Relaxed crystal structures

Sr2Fe4CP3 (Amm2), relaxed in r2SCAN:
{"group": "Amm2", "cell": {"a": 5.247, "b": 5.339, "c": 11.776}, "sites": [["Sr", "2a", 0, 0, 0], ["Sr", "2b", 0.5, 0, 0.5024], ["Fe", "8f", 0.2399, 0.242, 0.7413], ["C", "2a", 0, 0, 0.6789], ["P", "2a", 0, 0, 0.3551], ["P", "2b", 0.5, 0, 0.1411], ["P", "2b", 0.5, 0, 0.8458]]}

Fe4C (Pm-3m), relaxed in r2SCAN:
{"group": "Pm-3m", "cell": {"a": 3.808}, "sites": [["Fe", "1a", 0, 0, 0], ["Fe", "3c", 0, 0.5, 0.5], ["C", "1b", 0.5, 0.5, 0.5]]}

Fe7P (Im-3m), relaxed in r2SCAN:
{"group": "Im-3m", "cell": {"a": 5.711}, "sites": [["P", "2a", 0, 0, 0], ["Fe", "6b", 0, 0.5, 0.5], ["Fe", "8c", 0.25, 0.25, 0.25]]}

Fe6C (C2/m), relaxed in r2SCAN:
{"group": "C2/m", "cell": {"a": 4.255, "b": 8.405, "c": 4.303, "beta": 96.39}, "sites": [["C", "2a", 0, 0, 0], ["Fe", "4i", 0.7072, 0, 0.2848], ["Fe", "8j", 0.2332, 0.1681, 0.249]]}

Fe8P (R-3), relaxed in r2SCAN:
{"group": "R-3", "cell": {"a": 6.963, "c": 7.415}, "sites": [["P", "3a", 0, 0, 0], ["Fe", "6c", 0, 0, 0.3322], ["Fe", "18f", 0.3308, -0.0018, 0.1107]]}

Fe3P (Fm-3m), relaxed in r2SCAN:
{"group": "Fm-3m", "cell": {"a": 5.552}, "sites": [["P", "4a", 0, 0, 0], ["Fe", "4b", 0.5, 0.5, 0.5], ["Fe", "8c", 0.25, 0.25, 0.25]]}

Fe3C (P6322), relaxed in r2SCAN:
{"group": "P6_322", "cell": {"a": 4.664, "c": 4.32}, "sites": [["Fe", "6g", 0.3165, 0, 0], ["C", "2c", "1/3", "2/3", 0.25]]}
